Relaxed structures: P21/c Ba3P14(10-1) on P-4m2 Si3Ge(112) [diamond structure (110)]

1 cell of Ba3P14(10-1) on 3 of Si3Ge(112), with [101] along [20-1]; the film is strained by +3.2% and −5.0% in the plane and +0.9% along its normal. The learned potential PET-MAD placed the film on the substrate, for up to three pairs of terminations. DFT then relaxed up to 6 Å on each side of the interface, with the rest of the substrate held and the rest of the film rigid, and the same atoms of each slab alone.

The interface (18 Ba, 36 Ge, 12 H, 84 P and 108 Si atoms), relaxed in r2SCAN+rVV10:
258
Lattice="5.4703 7.7543 0 -10.9406 7.7543 0 0 0 60.48" pbc="T T F"
H -1.89 1.839 7.607
H -4.942 3.796 7.593
H 0.528 3.796 7.593
H -7.316 5.804 7.577
H -1.846 5.804 7.577
H 3.625 5.804 7.577
H -10.456 7.722 7.62
H -4.986 7.722 7.62
H 0.485 7.722 7.62
H -7.36 9.593 7.607
H -1.89 9.593 7.607
H -4.942 11.55 7.593
Si -4.063 3.798 8.8
Si 1.407 3.798 8.8
Ge -2.754 5.775 8.817
Ge 2.717 5.775 8.817
Si -9.588 7.719 8.836
Si -4.117 7.719 8.836
Si 1.353 7.719 8.836
Si -8.218 9.62 8.834
Si -2.747 9.62 8.834
Si 2.723 9.62 8.834
Si -4.063 11.552 8.8
Ge -2.753 13.53 8.817
Si -1.355 1.853 10.72
Ge 0.006 3.818 10.729
Si -5.474 7.686 10.748
Si -0.004 7.686 10.748
Si -6.826 9.607 10.72
Si -1.355 9.607 10.72
Ge -5.465 11.573 10.729
Ge 0.006 11.573 10.729
Si -5.474 15.441 10.748
Si -6.844 5.774 10.756
Si -1.374 5.774 10.756
Si -6.844 13.529 10.756
Si -4.105 3.836 12.695
Si 1.366 3.836 12.695
Si -2.733 5.747 12.677
Si 2.737 5.747 12.677
Si -9.567 7.663 12.653
Si -4.097 7.663 12.653
Si 1.374 7.663 12.653
Ge -8.206 9.629 12.672
Ge -2.736 9.629 12.672
Ge 2.735 9.629 12.672
Si -4.105 11.59 12.695
Si -2.733 13.502 12.677
Si -1.368 1.885 14.628
Si 0 3.805 14.609
Si -6.838 5.724 14.59
Si -1.368 5.724 14.59
Ge -5.47 7.682 14.609
Ge 0 7.682 14.609
Si -6.838 9.64 14.628
Si -1.368 9.64 14.628
Si -5.47 11.559 14.609
Si 0 11.559 14.609
Si -6.838 13.478 14.59
Ge -5.47 15.436 14.609
Si -4.103 3.794 16.528
Si 1.368 3.794 16.528
Ge -2.735 5.752 16.548
Ge 2.735 5.752 16.548
Si -8.205 9.629 16.548
Si -2.735 9.629 16.548
Si 2.735 9.629 16.548
Si -4.103 11.549 16.528
Ge -2.735 13.507 16.548
Si -9.573 7.71 16.567
Si -4.103 7.71 16.567
Si 1.368 7.71 16.567
Si -1.368 1.865 18.467
Ge 0 3.823 18.486
Si -6.838 5.781 18.505
Si -1.368 5.781 18.505
Si -5.47 7.7 18.486
Si 0 7.7 18.486
Si -6.838 9.619 18.467
Si -1.368 9.619 18.467
Ge -5.47 11.577 18.486
Ge 0 11.577 18.486
Si -6.838 13.535 18.505
Si -5.47 15.454 18.486
Si -4.103 3.851 20.444
Si 1.368 3.851 20.444
Si -2.735 5.77 20.425
Si 2.735 5.77 20.425
Si -9.573 7.69 20.405
Si -4.103 7.69 20.405
Si 1.368 7.69 20.405
Ge -8.205 9.648 20.425
Ge -2.735 9.648 20.425
Ge 2.735 9.648 20.425
Si -4.103 11.605 20.444
Si -2.735 13.525 20.425
Si -6.838 5.76 22.344
Si -1.368 5.76 22.344
Si -6.838 13.514 22.344
Si -1.368 1.922 22.382
Si 0 3.841 22.363
Ge -5.47 7.718 22.363
Ge 0 7.718 22.363
Si -6.838 9.676 22.382
Si -1.368 9.676 22.382
Si -5.47 11.595 22.363
Si 0 11.595 22.363
Ge -5.47 15.472 22.363
Si -4.103 3.831 24.283
Si 1.368 3.831 24.283
Ge -2.735 5.788 24.302
Ge 2.735 5.789 24.302
Si -9.573 7.746 24.321
Si -4.103 7.746 24.321
Si 1.368 7.746 24.321
Si -8.205 9.666 24.302
Si -2.735 9.666 24.302
Si 2.735 9.666 24.302
Si -4.103 11.585 24.283
Ge -2.735 13.543 24.302
Si -1.325 1.904 26.202
Si -5.487 7.667 26.217
Si -6.836 9.591 26.224
Si -1.369 9.629 26.199
Ge -5.52 11.588 26.215
Ge -0.021 11.602 26.226
Si -6.823 13.586 26.245
Ge 0.043 3.862 26.281
Si -6.894 5.795 26.283
Si -1.366 5.798 26.27
Si -10.908 7.738 26.287
Si 0.007 7.722 26.265
Ge -2.855 9.566 28.042
Si -4.077 11.603 28.128
Ge -2.671 1.948 28.16
Si -4.126 3.845 28.189
Si 1.535 3.83 28.199
Si -2.76 5.771 28.169
Si 2.767 5.829 28.193
Si -4.212 7.634 28.18
Si 1.434 7.761 28.186
Ge -8.12 9.593 28.249
Si -9.668 7.663 28.325
Si -2.753 13.541 28.251
Si -5.734 11.436 29.749
Si -1.115 5.727 29.845
Si -0.347 11.56 29.837
Si -6.487 13.628 29.806
Ge -0.211 7.925 29.872
Si -1.261 1.884 30.103
Si 0.149 3.789 30.058
Si -1.8 9.728 30.137
Ge -5.44 7.624 30.214
Si -7.043 5.764 30.281
Si -6.913 9.538 30.348
Ge -10.688 7.74 30.659
P -2.534 3.104 31.598
P 0.736 10.86 31.694
Ba -2.78 7.096 32.061
P 1.047 3.933 32.256
P -0.03 8.95 32.47
P 1.906 5.933 32.797
Ba -7.177 7.579 33.025
P -4.918 4.592 33.229
P -0.187 5.334 33.516
P -2.269 2.25 33.556
P -9.049 10.171 33.561
P 1.323 8.97 34.172
P 3.262 5.463 34.387
P -4.368 8.832 34.353
P -3.759 3.442 34.693
P -3.316 7.025 35.058
Ba -1.659 10.757 35.084
P 2.175 3.76 35.26
P 0.096 4.508 35.499
Ba -0.223 1.246 35.827
P -4.732 6.007 36.323
P -4.936 9.534 36.302
P -4.85 13.226 36.346
P -1.839 7.86 36.388
P -8.432 6.734 36.577
Ba 1.517 7.003 36.926
P -2.965 2.283 37.576
P -5.105 7.71 37.562
P -3.123 12.509 37.617
P -3.216 8.933 37.699
P -6.228 14.09 37.794
P 0.35 10.398 37.942
P -8.957 8.204 38.06
Ba -2.214 5.393 38.407
Ba -6.4 11.085 38.867
P -0.313 8.721 39.193
P -4.814 14.746 39.321
P -5.007 4.226 39.451
P -2.401 1.847 39.607
P 1.167 3.127 39.699
P -3.74 12.843 39.689
P 1.694 5.322 39.927
Ba -6.73 7.053 40.273
P 1.269 8.784 40.635
P -3.677 3.23 40.86
P -4.24 9.02 40.865
P -0.103 4.508 40.956
P -8.453 9.877 41.106
P -3.175 7.116 41.245
P 3.276 5.379 41.368
Ba -1.58 10.769 41.692
Ba -0.31 0.959 42.163
P -4.512 5.914 42.501
P -8.329 11.453 42.619
P -1.756 7.759 42.77
P -4.867 9.412 42.893
P 0.461 4.061 42.988
P -4.813 13.211 42.993
P -8.41 6.727 43.233
Ba 1.496 7.068 43.577
P -5.03 7.441 43.92
P -2.941 2.323 44.175
P -3.139 8.689 44.164
P -3.074 12.505 44.26
P -6.2 14.13 44.392
P 0.378 10.438 44.54
P -8.929 8.243 44.659
Ba -2.186 5.433 45.005
Ba -6.372 11.125 45.466
P -0.285 8.761 45.792
P -4.786 14.786 45.919
P -4.979 4.266 46.05
P -2.373 1.887 46.206
P 1.195 3.167 46.298
P -3.714 12.887 46.298
P 1.663 5.363 46.499
Ba -6.739 7.151 46.916
P 1.29 8.835 47.228
P -4.135 9.019 47.339
P -3.65 3.278 47.484
P -0.097 4.502 47.604
P -8.391 9.948 47.679
P 3.298 5.479 47.899
P -3.157 7.092 47.868
Ba -1.666 10.885 48.267
Ba -0.213 0.944 48.692
P -4.615 6.031 49.104
P -8.255 11.53 49.161
P -4.781 9.51 49.322
P -1.765 7.827 49.393
P 0.549 4.057 49.622
P -4.949 13.387 49.569
P -8.547 6.925 49.906
Ba 1.343 7.035 49.918
P -5.069 7.608 50.49
P -3.162 8.75 50.739
P -3.232 12.689 50.888
P -6.375 14.206 51.017
P -9.105 8.394 51.365
Ba -6.208 10.971 51.702
P -4.966 14.885 52.569
P -3.839 13.035 52.91

The strained slab of P21/c Ba3P14(10-1) alone (18 Ba and 84 P atoms), relaxed in r2SCAN+rVV10:
102
Lattice="5.4703 7.7543 0 -10.9406 7.7543 0 0 0 35.84" pbc="T T F"
P -3.18 2.368 6.932
P 0.179 10.567 7.263
Ba -2.06 5.265 8.174
P -0.564 8.889 8.468
P -5.133 4.355 8.828
P -2.646 1.897 8.955
P 1.083 3.148 9.078
P 1.559 5.321 9.351
Ba -6.71 7.197 9.929
P 1.004 8.842 9.925
P -4.187 8.95 10.226
P -3.868 3.319 10.28
P -8.528 9.856 10.405
P -0.165 4.43 10.516
P 3.21 5.358 10.721
P -3.205 7.046 10.729
Ba -1.521 10.697 11.151
Ba -0.429 1.013 11.558
P -4.617 5.899 11.979
P -8.28 11.389 11.957
P -1.792 7.707 12.238
P -4.851 9.429 12.238
P -4.857 13.152 12.344
P 0.515 3.94 12.489
P -8.446 6.648 12.628
Ba 1.41 7.005 12.861
P -5.097 7.498 13.344
P -2.988 2.252 13.545
P -3.185 8.689 13.587
P -3.137 12.424 13.631
P -6.244 14.049 13.771
P 0.334 10.357 13.919
P -8.974 8.163 14.038
Ba -2.23 5.353 14.384
Ba -6.417 11.044 14.845
P -0.33 8.681 15.171
P -4.831 14.705 15.298
P -5.024 4.186 15.429
P -2.418 1.807 15.585
P 1.151 3.086 15.676
P -3.757 12.803 15.666
P 1.677 5.281 15.905
Ba -6.747 7.013 16.251
P 1.252 8.744 16.612
P -3.693 3.189 16.837
P -4.257 8.98 16.843
P -0.119 4.467 16.934
P -8.469 9.837 17.083
P -3.192 7.075 17.222
P 3.26 5.338 17.345
Ba -1.597 10.729 17.67
Ba -0.327 0.918 18.14
P -4.529 5.874 18.478
P -8.346 11.413 18.596
P -1.773 7.719 18.748
P -4.883 9.372 18.87
P 0.445 4.021 18.965
P -4.829 13.17 18.97
P -8.426 6.686 19.21
Ba 1.48 7.027 19.554
P -5.047 7.4 19.897
P -3.155 8.649 20.141
P -2.957 2.282 20.152
P -3.09 12.465 20.237
P -6.216 14.089 20.37
P 0.362 10.397 20.518
P -8.946 8.203 20.636
Ba -2.202 5.393 20.983
Ba -6.388 11.084 21.444
P -0.302 8.721 21.769
P -4.803 14.745 21.896
P -4.996 4.226 22.027
P -2.39 1.847 22.183
P 1.179 3.126 22.275
P -3.731 12.846 22.275
P 1.646 5.323 22.476
Ba -6.755 7.111 22.894
P 1.274 8.795 23.205
P -4.152 8.978 23.316
P -3.667 3.238 23.461
P -0.114 4.461 23.581
P -8.407 9.907 23.656
P -3.173 7.051 23.845
P 3.282 5.438 23.876
Ba -1.682 10.844 24.244
Ba -0.229 0.903 24.669
P -4.632 5.991 25.082
P -8.271 11.49 25.139
P -4.798 9.469 25.3
P -1.781 7.787 25.37
P -4.965 13.346 25.547
P 0.532 4.017 25.599
P -8.563 6.884 25.884
Ba 1.327 6.994 25.895
P -5.085 7.567 26.467
P -3.179 8.709 26.716
P -3.248 12.648 26.866
P -6.392 14.166 26.994
P -9.121 8.354 27.342
Ba -6.224 10.931 27.679
P -4.982 14.844 28.547
P -3.856 12.994 28.887
